Relaxed surfaces of Sc3GaO6 (R-3)

Miller indices refer to the conventional cell with roughly a = 9.1 Å, c = 10.5 Å. A slab's termination, or an adsorbate's site, needn't be the most stable one. Unless it was free, the lattice is the bulk crystal's, which may come from another functional.

A (11-23) slab with GaO2 beyond the crystal's formula (Ga9O50Sc24, net moment 1 μB), relaxed in r2SCAN+rVV10:
83
Lattice="6.0919 0 0 0.1998 13.798 0 0 0 25.9968" pbc="T T F"
O 1.306 11.856 7.511
O 4.634 13.074 7.792
Ga 3.09 12.161 7.935
O 3.381 10.357 8.051
O 5.941 8.535 8.243
O 5.345 4.686 8.396
Sc 1.35 9.847 8.445
O 3.975 2.493 8.609
O 3.406 6.513 8.559
Sc 3.321 4.51 8.765
Sc 5.486 6.678 8.857
Sc 0.193 12.89 8.912
Ga 5.775 2.965 9.024
O 1.597 3.423 9.286
O 0.298 1.158 9.382
Sc 2.448 1.471 9.372
Sc 4.478 9.524 9.468
O 2.457 13.146 9.463
O 6.177 10.849 9.658
O 2.388 8.919 9.974
O 0.938 6.32 10.208
Ga 2.785 7.031 10.317
O 4.684 7.657 10.556
O 3.251 5.05 10.765
O 5.6 3.227 10.94
O 5.375 13.03 10.923
O 3.236 1.178 11.164
Sc 1.219 4.443 11.162
O 4.02 10.741 11.174
Sc 3.31 12.744 11.288
Sc 5.401 1.22 11.419
Ga 5.888 11.226 11.557
Sc 0.109 7.359 11.908
Sc 2.383 9.668 11.96
O 1.658 11.69 11.983
O 2.242 7.487 12.202
O 0.297 9.42 12.221
Sc 4.266 4.149 12.276
O 6.018 5.332 12.526
O 2.229 3.485 12.688
O 0.771 0.921 12.783
Ga 2.646 1.571 12.998
O 4.522 2.222 13.214
O 3.264 13.455 13.309
O 5.566 11.609 13.471
Sc 1.226 12.792 13.721
O 5.195 7.521 13.776
O 3.25 9.453 13.795
O 3.834 5.25 14.013
Sc 3.109 7.272 14.036
Sc 5.384 9.581 14.089
Ga 5.696 5.714 14.439
Sc 5.984 1.922 14.578
Sc 2.182 4.196 14.709
O 2.056 1.964 14.832
O 1.472 6.199 14.822
Sc 4.273 12.497 14.835
O 0.117 3.91 15.074
O 5.984 13.713 15.057
O 2.242 11.89 15.231
O 0.809 9.284 15.44
Ga 2.708 9.909 15.679
O 4.555 10.62 15.788
O 3.104 8.021 16.023
O 5.407 6.091 16.339
O 3.036 3.794 16.534
Sc 1.014 7.416 16.529
Sc 2.844 1.671 16.625
O 4.994 1.984 16.615
O 3.896 13.518 16.711
Ga 5.61 0.177 16.973
Sc 5.299 4.05 17.084
Sc 6.099 10.262 17.14
Sc 2.171 12.43 17.232
O 1.318 0.649 17.387
O 2.086 10.427 17.438
Sc 4.142 7.094 17.552
O 6.239 12.255 17.601
O 5.643 8.405 17.754
O 2.111 6.584 17.946
Ga 2.402 4.78 18.062
O 0.858 3.866 18.205
O 4.186 5.084 18.486

A (11-23) slab with GaO2 beyond the crystal's formula (Ga9O50Sc24, net moment 1 μB), relaxed in r2SCAN+rVV10:
83
Lattice="6.0919 0 0 0.1998 13.798 0 0 0 26.3978" pbc="T T F"
O 1.713 8.218 7.768
O 4.711 7.47 8.022
O 2.866 5.116 8.201
Ga 3.027 6.961 8.16
O 5.598 3.077 8.374
O 5.324 13.024 8.596
O 3.164 1.029 8.745
Sc 1.123 4.187 8.737
O 3.984 10.805 8.823
Sc 3.3 12.794 8.942
Sc 5.221 1.204 9.052
Sc 6.201 7.579 9.189
Ga 5.766 11.305 9.239
Sc 2.42 9.692 9.445
O 1.584 11.725 9.436
Sc 4.197 4.144 9.556
O 6.042 5.392 9.75
O 0.288 9.535 9.769
O 2.254 7.474 9.862
O 2.216 3.409 10.15
O 0.711 0.877 10.396
Ga 2.597 1.512 10.531
O 4.469 2.241 10.73
O 3.238 13.388 10.946
O 5.581 11.605 11.147
O 5.247 7.537 11.177
O 3.883 5.219 11.322
O 3.241 9.451 11.334
Sc 1.198 12.771 11.336
Sc 3.194 7.26 11.582
Sc 5.383 9.567 11.642
Ga 5.748 5.731 11.73
Sc 5.976 1.895 12.093
Sc 2.231 4.19 12.17
O 1.513 6.167 12.244
O 2.042 2.018 12.392
O 0.133 3.941 12.411
Sc 4.262 12.489 12.475
O 6.033 13.686 12.74
O 2.22 11.804 12.831
O 0.779 9.242 13.004
Ga 2.646 9.905 13.199
O 4.513 10.567 13.394
O 3.072 8.005 13.567
O 5.351 6.123 13.657
Sc 1.031 7.32 13.923
O 4.96 2.07 13.987
O 3.051 3.993 14.006
Sc 2.862 1.821 14.227
O 3.779 13.642 14.154
Sc 5.209 4.117 14.305
Ga 5.437 0.28 14.668
Sc 6.001 10.242 14.755
Sc 2.098 12.549 14.815
O 1.21 0.792 15.076
Sc 4.094 7.038 15.061
O 2.051 10.358 15.063
O 6.138 12.272 15.221
O 5.804 8.204 15.251
O 2.055 6.421 15.452
O 0.624 3.771 15.668
Ga 2.496 4.499 15.867
O 4.382 5.134 16.002
O 2.877 2.602 16.248
O 3.039 12.335 16.536
O 5.143 0.619 16.647
O 5.004 10.274 16.629
Sc 0.896 1.867 16.842
O 3.708 8.084 16.962
Sc 2.873 10.117 16.953
Ga 5.618 8.505 17.159
Sc 5.184 12.23 17.209
Sc 5.964 4.807 17.346
Sc 1.992 7.015 17.455
O 1.309 9.004 17.575
Sc 3.97 1.825 17.661
O 1.929 4.982 17.653
O 6.06 6.785 17.802
O 5.586 2.935 18.024
O 2.227 0.895 18.197
Ga 2.266 12.848 18.237
O 0.581 12.339 18.375
O 3.579 11.591 18.629

A (11-23) slab with GaO4 beyond the crystal's formula (Ga9O52Sc24, net moment 1 μB), relaxed in r2SCAN+rVV10:
85
Lattice="6.0919 0 0 0.1998 13.798 0 0 0 27.313" pbc="T T F"
O 1.14 6.361 8.172
O 1.734 0.474 8.487
O 4.403 7.661 8.52
Ga 2.905 6.713 8.611
O 3.237 4.89 8.733
O 5.83 3.074 8.851
O 2.842 1.146 9.039
Sc 1.21 4.429 9.082
O 5.287 13.086 9.067
O 3.938 10.869 9.26
Sc 5.781 1.152 9.392
Sc 3.243 12.807 9.355
Sc 6.049 7.416 9.525
Ga 5.738 11.317 9.689
O 0.272 9.505 10.04
Sc 2.432 9.76 10.024
O 1.561 11.733 9.975
Sc 4.338 4.017 10.088
O 2.197 7.669 10.172
O 6.001 5.358 10.327
O 2.245 3.409 10.644
O 0.831 0.863 10.964
O 4.54 2.033 11.02
Ga 2.664 1.562 11.12
O 3.256 13.407 11.359
O 5.169 7.556 11.599
O 5.583 11.567 11.602
O 3.828 5.255 11.819
O 3.238 9.508 11.821
Sc 1.219 12.74 11.842
Sc 3.101 7.27 11.927
Sc 5.405 9.537 12.065
Ga 5.685 5.767 12.202
Sc 5.987 1.883 12.561
Sc 2.178 4.219 12.578
O 1.46 6.208 12.669
O 2.058 2.025 12.902
O 0.077 3.934 12.867
Sc 4.263 12.483 12.919
O 6.01 13.672 13.18
O 2.243 11.825 13.333
O 0.775 9.251 13.441
Ga 2.646 9.905 13.656
O 4.518 10.558 13.872
O 3.05 7.984 13.98
O 5.374 6.138 14.133
O 5.016 2.078 14.446
O 3.035 3.986 14.411
Sc 1.029 7.326 14.394
O 3.833 13.601 14.644
Sc 2.915 1.792 14.735
Sc 5.198 4.128 14.752
Ga 5.5 0.244 15.111
Sc 5.979 10.272 15.248
Sc 2.191 12.539 15.386
O 1.265 0.756 15.494
Sc 4.073 7.069 15.471
O 2.055 10.301 15.492
O 5.801 8.242 15.711
O 6.215 12.253 15.714
O 2.036 6.402 15.954
Ga 2.428 4.45 16.193
O 0.553 3.978 16.293
O 4.262 5.149 16.349
O 2.848 2.602 16.669
O 5.184 0.653 16.986
O 3.096 12.141 17.141
Sc 0.755 1.994 17.225
O 3.732 8.077 17.338
Sc 2.861 10.049 17.289
O 5.02 10.304 17.273
Ga 5.647 8.492 17.624
Sc 5.335 12.393 17.788
Sc 5.403 4.859 17.921
Sc 2.05 7.003 17.958
O 1.354 8.941 18.053
Sc 3.883 1.583 18.231
O 6.098 6.723 18.246
O 2.25 4.865 18.274
O 5.355 2.937 18.462
O 1.856 1.121 18.58
Ga 2.388 13.097 18.702
O 3.359 5.538 18.826
O 0.89 12.148 18.793
O 4.153 13.448 19.141

A (11-23) slab with Ga3O2 beyond the crystal's formula (Ga11O50Sc24, net moment 1 μB), relaxed in r2SCAN+rVV10:
85
Lattice="6.0919 0 0 0.1998 13.798 0 0 0 28.3258" pbc="T T F"
Ga 4.704 0.988 7.598
O 1.402 3.43 8.709
O 4.692 4.681 8.975
O 3.524 1.941 9.141
Ga 3.155 3.819 9.125
O 5.833 0.228 9.318
Sc 1.38 1.526 9.552
O 5.546 10.148 9.567
O 3.608 11.976 9.721
O 4.175 7.961 9.777
Sc 3.513 9.955 9.92
Sc 5.666 12.119 10.013
Sc 0.199 4.527 10.053
Ga 5.978 8.412 10.183
O 1.796 8.879 10.443
O 0.511 6.614 10.549
Sc 2.657 6.906 10.533
Sc 4.49 1.189 10.746
O 2.465 4.794 10.655
O 0.096 2.475 10.833
O 2.4 0.606 11.126
O 1.135 11.799 11.356
Ga 2.981 12.496 11.473
O 4.896 13.115 11.722
O 3.444 10.517 11.917
O 5.38 4.685 12.094
O 5.801 8.686 12.098
O 3.447 6.638 12.332
Sc 1.417 9.9 12.313
O 4.022 2.407 12.377
Sc 3.312 4.422 12.462
Sc 5.613 6.674 12.574
Ga 5.905 2.913 12.73
Sc 2.366 1.341 13.136
Sc 0.321 12.814 13.079
O 1.664 3.356 13.173
O 0.29 1.084 13.384
Sc 4.462 9.603 13.423
O 2.451 12.958 13.354
O 6.214 10.796 13.675
O 2.426 8.944 13.835
O 0.973 6.38 13.947
Ga 2.846 7.036 14.163
O 4.72 7.691 14.378
O 3.267 5.127 14.491
O 5.57 3.276 14.65
Sc 1.231 4.468 14.902
O 5.403 12.987 14.942
O 3.241 1.113 14.972
Sc 5.372 1.258 15.247
O 4.028 10.716 15.153
Sc 3.326 12.73 15.19
Ga 5.879 11.158 15.596
Sc 6.171 7.397 15.751
Sc 2.381 9.649 15.864
O 1.671 11.664 15.949
Sc 4.275 4.171 16.012
O 2.245 7.433 15.993
O 5.983 5.385 16.228
O 0.312 9.387 16.232
O 2.248 3.555 16.408
O 0.796 0.956 16.604
Ga 2.712 1.575 16.853
O 4.557 2.272 16.97
O 3.292 13.466 17.199
O 5.596 11.596 17.493
Sc 1.202 12.882 17.58
O 3.228 9.278 17.671
Sc 3.035 7.165 17.793
O 5.182 7.457 17.777
O 3.896 5.192 17.883
Ga 5.807 5.659 18.143
Sc 6.118 1.952 18.312
Sc 5.493 9.545 18.273
Sc 2.179 4.116 18.406
O 1.518 6.111 18.549
O 2.084 2.095 18.605
O 0.146 3.923 18.759
Sc 4.312 12.545 18.773
O 5.752 0.045 19.007
Ga 2.538 10.252 19.201
O 2.168 12.13 19.185
O 1 9.39 19.351
O 4.29 10.641 19.616
Ga 0.988 13.083 20.728

A (11-23) slab with Sc3O12 beyond the crystal's formula (Ga7O54Sc24), relaxed in r2SCAN+rVV10:
85
Lattice="6.0919 0 0 0.1998 13.798 0 0 0 27.5292" pbc="T T F"
O 0.512 6.295 8.098
O 5.382 6.847 8.098
O 3.231 4.194 8.324
O 1.681 0.47 8.603
O 5.887 3.077 8.971
O 3.275 5.441 8.979
O 2.84 1.164 9.2
Sc 1.259 4.341 9.212
O 5.231 13.085 9.181
O 3.879 10.855 9.349
Sc 5.848 1.102 9.441
Sc 3.171 12.852 9.449
Ga 5.663 11.342 9.818
Sc 0.214 7.416 9.927
Sc 4.351 4.018 10.119
O 1.496 11.742 10.104
O 2.174 7.749 10.245
O 0.176 9.507 10.153
Sc 2.362 9.812 10.161
O 6.095 5.332 10.472
O 2.275 3.462 10.728
O 0.81 0.864 11.083
O 4.541 2.087 11.117
Ga 2.675 1.551 11.173
O 3.232 13.384 11.487
O 5.19 7.546 11.705
O 5.55 11.568 11.733
O 3.863 5.24 11.924
O 3.237 9.524 11.928
Sc 3.099 7.258 11.956
Sc 1.202 12.752 11.974
Sc 5.361 9.563 12.207
Ga 5.688 5.71 12.347
Sc 5.966 1.901 12.632
Sc 2.214 4.212 12.7
O 1.477 6.215 12.738
O 2.081 2.035 12.971
O 0.119 3.925 13.007
Sc 4.227 12.494 13.045
O 5.977 13.688 13.284
O 0.777 9.253 13.531
O 2.217 11.831 13.482
Ga 2.646 9.905 13.765
O 3.075 7.978 14.047
O 4.516 10.557 13.998
O 5.408 6.121 14.245
O 4.974 2.086 14.522
Sc 1.066 7.315 14.484
O 3.012 3.977 14.559
Sc 2.879 1.799 14.829
O 3.815 13.595 14.792
Sc 5.219 4.11 14.898
Ga 5.497 0.301 15.182
Sc 6.024 10.246 15.323
O 1.23 0.771 15.605
Sc 4.091 7.058 15.555
O 2.056 10.286 15.601
Sc 2.193 12.551 15.573
O 5.835 8.241 15.796
O 6.194 12.263 15.824
O 2.061 6.425 16.042
O 0.551 3.924 16.412
Ga 2.418 4.461 16.356
O 4.283 5.147 16.446
O 2.818 2.55 16.801
O 5.089 0.679 17.057
O 3.119 12.061 17.284
Sc 0.742 1.993 17.41
O 3.796 8.067 17.426
Sc 2.93 9.997 17.368
O 5.116 10.303 17.376
Sc 5.079 12.393 17.602
Ga 5.721 8.467 17.711
Sc 5.336 4.909 18.088
Sc 2.121 6.957 18.081
O 1.413 8.955 18.18
Sc 3.834 1.67 18.317
O 2.252 4.847 18.329
O 6.153 6.724 18.348
O 1.818 0.57 18.55
O 5.298 2.934 18.558
O 3.412 5.541 18.926
O 1.862 1.818 19.205
O 6.002 12.962 19.431
O 4.78 13.514 19.431

A (11-23) slab with Sc3O12 beyond the crystal's formula (Ga7O54Sc24, net moment 3 μB), relaxed in r2SCAN+rVV10:
85
Lattice="6.0919 0 0 0.1998 13.798 0 0 0 27.5292" pbc="T T F"
O 5.685 7.123 7.933
O 0.664 6.353 8.063
O 3.191 4.155 8.321
O 1.682 0.473 8.607
O 5.854 3.063 8.963
O 3.151 5.389 9.014
O 2.841 1.164 9.21
Sc 1.246 4.317 9.214
O 5.231 13.084 9.179
Sc 5.847 1.097 9.442
O 3.886 10.858 9.354
Sc 3.173 12.855 9.454
Ga 5.668 11.345 9.823
Sc 0.254 7.422 9.922
Sc 4.336 4.006 10.114
O 1.499 11.75 10.108
O 2.196 7.761 10.241
O 0.189 9.513 10.168
Sc 2.369 9.824 10.168
O 6.059 5.345 10.43
O 2.25 3.444 10.736
O 0.803 0.859 11.09
O 4.533 2.093 11.128
Ga 2.67 1.545 11.183
O 3.234 13.385 11.497
O 5.192 7.548 11.693
O 5.55 11.574 11.738
O 3.855 5.236 11.915
O 3.24 9.53 11.933
Sc 3.107 7.259 11.956
Sc 1.202 12.753 11.982
Sc 5.364 9.564 12.203
Ga 5.681 5.71 12.327
Sc 5.963 1.899 12.637
Sc 2.21 4.211 12.698
O 1.47 6.215 12.714
O 2.074 2.03 12.98
O 0.113 3.927 12.995
Sc 4.232 12.496 13.057
O 5.979 13.688 13.298
O 0.777 9.252 13.528
O 2.22 11.836 13.49
Ga 2.646 9.905 13.765
O 3.073 7.973 14.039
O 4.516 10.557 14.001
O 5.406 6.122 14.231
O 4.98 2.084 14.535
O 3.019 3.981 14.549
Sc 1.061 7.313 14.472
Sc 2.883 1.8 14.831
O 3.822 13.594 14.815
Sc 5.221 4.113 14.892
Ga 5.504 0.301 15.202
Sc 6.02 10.246 15.326
Sc 4.091 7.056 15.547
O 1.238 0.775 15.615
O 2.052 10.279 15.596
Sc 2.185 12.55 15.573
O 5.834 8.235 15.791
O 6.192 12.262 15.836
O 2.058 6.424 16.033
Ga 2.423 4.467 16.346
O 0.559 3.918 16.401
O 4.29 5.152 16.439
O 2.842 2.567 16.793
O 5.126 0.666 17.099
O 3.097 12.048 17.288
Sc 0.757 2.005 17.415
O 3.793 8.059 17.421
Sc 2.924 9.986 17.361
O 5.104 10.296 17.361
Sc 5.039 12.388 17.607
Ga 5.716 8.464 17.706
Sc 5.338 4.914 18.087
Sc 2.12 6.954 18.075
O 1.407 8.951 18.175
Sc 3.847 1.695 18.315
O 2.252 4.848 18.319
O 6.153 6.725 18.35
O 1.942 0.622 18.516
O 5.331 2.948 18.566
O 3.41 5.538 18.922
O 1.902 1.857 19.209
O 4.628 13.456 19.466
O 5.7 12.686 19.597

A (11-23) slab with Ga3 beyond the crystal's formula (Ga11O48Sc24), relaxed in r2SCAN+rVV10:
83
Lattice="6.0919 0 0 0.1998 13.798 0 0 0 28.3258" pbc="T T F"
Ga 4.493 0.764 7.612
Ga 3.149 4.012 8.717
O 1.285 3.388 8.753
O 3.444 1.737 8.993
O 5.841 0.258 9.231
Sc 1.382 1.527 9.569
O 5.534 10.17 9.56
O 3.61 12.009 9.692
O 4.162 7.97 9.765
Sc 3.504 9.967 9.899
Sc 5.674 12.138 9.991
Ga 5.96 8.422 10.169
Sc 0.455 4.48 10.257
O 1.777 8.884 10.423
O 0.466 6.599 10.519
Sc 2.617 6.922 10.519
Sc 4.443 1.231 10.682
O 2.407 4.789 10.714
O 0.101 2.452 10.884
O 2.391 0.632 11.15
O 1.137 11.82 11.324
Ga 2.989 12.512 11.459
O 4.909 13.163 11.672
O 3.441 10.54 11.895
O 5.408 4.672 12.11
O 5.794 8.69 12.085
O 3.459 6.625 12.333
Sc 1.414 9.905 12.296
O 4.021 2.402 12.38
Sc 3.322 4.425 12.468
Sc 5.595 6.683 12.585
Ga 5.888 2.878 12.776
Sc 0.321 12.837 13.045
Sc 2.376 1.351 13.151
O 1.661 3.356 13.186
O 2.456 12.959 13.336
O 0.304 1.081 13.428
Sc 4.453 9.607 13.41
O 6.214 10.813 13.644
O 2.424 8.949 13.813
O 0.972 6.375 13.951
Ga 2.846 7.036 14.163
O 4.72 7.697 14.375
O 3.268 5.123 14.513
O 5.57 3.258 14.682
Sc 1.239 4.464 14.915
O 5.389 12.99 14.898
O 3.237 1.112 14.99
O 4.031 10.715 15.139
Sc 3.317 12.721 15.174
Sc 5.372 1.234 15.281
Ga 5.896 11.194 15.55
Sc 6.189 7.389 15.741
Sc 2.37 9.646 15.857
O 1.671 11.669 15.946
Sc 4.278 4.166 16.03
O 2.234 7.447 15.992
O 5.99 5.381 16.24
O 0.284 9.399 16.216
O 2.252 3.531 16.43
O 0.783 0.908 16.653
Ga 2.704 1.56 16.866
O 4.555 2.252 17.002
O 3.301 13.439 17.176
O 5.591 11.62 17.442
O 3.285 9.282 17.611
Sc 1.25 12.84 17.644
Sc 3.075 7.15 17.807
O 5.226 7.473 17.807
O 3.916 5.188 17.903
Sc 5.237 9.592 18.069
Ga 5.824 5.649 18.156
Sc 6.11 1.933 18.335
Sc 2.188 4.104 18.427
O 2.082 2.062 18.634
O 1.531 6.101 18.561
O 0.159 3.902 18.766
Sc 4.31 12.544 18.757
O 5.743 0.016 19.095
O 2.248 12.334 19.333
Ga 2.543 10.06 19.609
O 4.407 10.683 19.573
Ga 1.199 13.307 20.714

A (11-23) slab with Ga3 beyond the crystal's formula (Ga11O48Sc24, net moment 1 μB), relaxed in r2SCAN+rVV10:
83
Lattice="6.0919 0 0 0.1998 13.798 0 0 0 28.3258" pbc="T T F"
Ga 4.483 0.734 7.604
O 1.304 3.401 8.76
Ga 3.132 4.105 8.754
O 3.44 1.678 8.979
O 5.859 0.253 9.233
Sc 1.394 1.527 9.562
O 5.539 10.171 9.56
O 3.614 12.008 9.691
O 4.168 7.977 9.776
Sc 3.509 9.971 9.901
Sc 5.681 12.14 9.99
Ga 5.964 8.426 10.176
Sc 0.449 4.48 10.258
O 1.779 8.887 10.419
O 0.462 6.601 10.533
Sc 2.617 6.922 10.51
Sc 4.446 1.228 10.669
O 2.401 4.786 10.731
O 0.103 2.454 10.88
O 2.389 0.632 11.154
O 1.142 11.818 11.325
Ga 2.991 12.516 11.457
O 4.911 13.164 11.67
O 3.447 10.537 11.895
O 5.405 4.671 12.111
O 5.804 8.692 12.092
O 3.462 6.622 12.332
Sc 1.419 9.909 12.297
O 4.02 2.402 12.374
Sc 3.322 4.422 12.477
Sc 5.594 6.683 12.583
Ga 5.886 2.873 12.772
Sc 0.322 12.838 13.045
Sc 2.377 1.35 13.15
O 1.66 3.354 13.19
O 2.456 12.958 13.336
O 0.303 1.081 13.428
Sc 4.459 9.608 13.412
O 6.22 10.815 13.647
O 2.427 8.948 13.81
O 0.972 6.374 13.95
Ga 2.846 7.036 14.163
O 4.72 7.698 14.376
O 3.265 5.123 14.516
O 5.564 3.257 14.679
Sc 1.233 4.463 14.913
O 5.389 12.991 14.898
O 3.236 1.113 14.99
O 4.033 10.717 15.135
Sc 3.316 12.721 15.176
Sc 5.37 1.233 15.281
Ga 5.898 11.198 15.554
Sc 6.19 7.388 15.743
Sc 2.37 9.649 15.848
Sc 4.273 4.162 16.029
O 2.23 7.449 15.993
O 1.672 11.67 15.952
O 5.98 5.379 16.234
O 0.287 9.4 16.215
O 2.245 3.534 16.431
O 0.781 0.908 16.656
Ga 2.701 1.555 16.868
O 4.55 2.253 17.001
O 3.303 13.439 17.172
O 5.589 11.617 17.446
O 3.292 9.285 17.595
Sc 1.247 12.843 17.657
Sc 3.075 7.149 17.815
O 5.23 7.471 17.793
O 3.913 5.184 17.907
Ga 5.82 5.645 18.15
Sc 5.243 9.592 18.067
Sc 6.103 1.931 18.336
Sc 2.183 4.1 18.425
O 2.078 2.063 18.635
O 1.524 6.094 18.55
O 0.154 3.9 18.766
Sc 4.298 12.544 18.763
O 5.726 0.021 19.092
O 2.253 12.394 19.347
Ga 2.56 9.967 19.572
O 4.388 10.67 19.565
Ga 1.21 13.337 20.721
